Relaxed crystal structures

Th(TeO3)2 (P21/c), relaxed in r2SCAN:
{"group": "P2_1/c", "cell": {"a": 7.228, "b": 11.294, "c": 8.701, "beta": 124.44}, "sites": [["Th", "4e", 0.2497, 0.0928, 0.0086], ["Te", "4e", 0.2231, 0.074, 0.4576], ["Te", "4e", 0.3014, 0.7222, 0.5654], ["O", "4e", 0.0306, 0.0194, 0.707], ["O", "4e", 0.0716, 0.2192, 0.3967], ["O", "4e", 0.1147, 0.5979, 0.5473], ["O", "4e", 0.3468, 0.0984, 0.3182], ["O", "4e", 0.4625, 0.7478, 0.3205], ["O", "4e", 0.4926, 0.5994, 0.5838]]}
